Relaxed point defects in Si3N4 (P63/m)

Each is one defect in a periodic cell, named by the atoms that it adds and removes. Nearby atoms may have rearranged, and its site needn't be the most stable one. Unless it was free, the lattice is the bulk crystal's, which may come from another functional.

One Si vacancy (N72Si53), relaxed in r2SCAN:
125
Lattice="3.8028 -6.5866 8.7171 -7.6056 0 8.7171 0 0 -26.1514" pbc="T T T"
N 1.02 -2.193 -22.516
Si 0.215 -2.687 -21.057
N 1.03 -2.181 -19.61
Si -2.219 -1.537 -19.592
Si 0.222 -2.675 -18.154
N -5.256 -0.186 -18.164
N -1.371 -1.984 -18.146
N -3.817 -2.197 -16.709
N 1.025 -2.192 -16.699
Si -2.221 -1.52 -16.704
Si -5.205 -1.152 -16.718
N -1.379 -1.962 -15.256
N -5.276 -0.175 -15.289
N 0.065 -4.38 -15.226
Si 0.204 -2.661 -15.25
Si 1.544 -5.323 -15.089
N -2.407 -4.599 -13.822
N -3.816 -2.184 -13.834
N 1.006 -2.167 -13.801
Si -2.221 -1.507 -13.809
Si -5.206 -1.139 -13.828
N 1.412 -6.408 -13.729
Si -1.58 -5.071 -12.377
N -1.365 -1.95 -12.364
N -5.242 -0.197 -12.372
Si 1.375 -5.446 -12.288
N 0.003 -4.394 -12.338
Si 0.211 -2.676 -12.348
N -3.782 -2.157 -10.951
N -2.404 -4.589 -10.944
Si -3.959 -3.862 -10.921
N 1.03 -2.173 -10.9
Si -2.193 -1.493 -10.914
Si -5.182 -1.146 -10.917
N 1.397 -6.399 -10.85
Si -1.621 -5.033 -9.483
N -1.348 -1.959 -9.472
Si 1.38 -5.424 -9.419
N -0.011 -4.39 -9.434
N -4.657 -4.307 -9.388
Si 0.226 -2.673 -9.449
N -5.2 -0.231 -9.443
N -3.926 -3.856 -8.163
N -2.538 -4.474 -8.084
N -3.782 -2.335 -8.125
N 1.392 -6.381 -7.979
N 1.02 -2.17 -7.986
Si -2.209 -1.589 -8.02
Si -5.157 -1.232 -8.013
Si -1.711 -5.021 -6.581
N -0.076 -4.391 -6.568
N -5.18 -0.246 -6.568
Si 1.333 -5.419 -6.538
Si 0.19 -2.676 -6.541
N -1.404 -1.994 -6.538
N -3.865 -2.267 -5.151
N 1.376 -6.369 -5.087
N -2.556 -4.647 -5.125
Si -4.206 -3.999 -5.137
N 1 -2.177 -5.088
Si -2.264 -1.573 -5.085
Si -5.191 -1.168 -5.098
Si -1.656 -5.062 -3.667
N -0.049 -4.387 -3.664
Si 1.347 -5.419 -3.634
N -4.853 -4.41 -3.564
Si 0.181 -2.672 -3.635
N -1.41 -1.978 -3.621
N -5.192 -0.215 -3.64
N 1.397 -6.365 -2.183
N -2.443 -4.629 -2.177
Si -4.014 -3.892 -2.159
N -3.786 -2.172 -2.173
N 1 -2.186 -2.181
Si -5.176 -1.15 -2.179
Si -2.195 -1.486 -2.144
Si 1.37 -5.45 -0.712
Si -1.602 -5.09 -0.727
N -4.833 -4.379 -0.701
N -0.01 -4.404 -0.723
Si 0.2 -2.686 -0.718
N -1.37 -1.952 -0.691
N -5.194 -0.2 -0.723
N 1.366 -6.443 0.732
N -2.44 -4.633 0.729
Si -4.009 -3.884 0.744
N -3.773 -2.155 0.745
N 1.017 -2.201 0.732
Si -5.179 -1.146 0.733
Si -2.17 -1.461 0.777
Si 1.375 -5.478 2.195
Si -1.592 -5.102 2.168
N -4.857 -4.394 2.183
N 0.001 -4.422 2.184
Si 0.211 -2.703 2.189
N -1.368 -1.988 2.216
N -5.201 -0.202 2.185
N -2.438 -4.654 3.624
Si -4.024 -3.931 3.637
N -3.809 -2.214 3.647
Si -5.188 -1.166 3.631
N 1.394 -6.417 3.666
Si -2.216 -1.539 3.664
Si 1.405 -5.436 5.119
Si -1.583 -5.076 5.081
N -4.834 -4.421 5.095
N 0.012 -4.405 5.095
N -1.379 -1.999 5.112
N -5.221 -0.212 5.082
N -2.41 -4.617 6.542
Si -4.013 -3.931 6.549
Si -5.202 -1.157 6.539
N 1.506 -6.329 6.62
N -3.818 -2.206 6.556
Si -1.545 -5.06 7.991
N -4.814 -4.446 8.007
N 0.064 -4.395 8.015
Si 1.517 -5.36 8.098
N -2.387 -4.597 9.444
Si -4 -3.927 9.45
N 1.606 -6.287 9.565
Si -1.538 -5.061 10.893
N -4.816 -4.454 10.895
Si -4.008 -3.911 12.336
N -4.805 -4.401 13.805
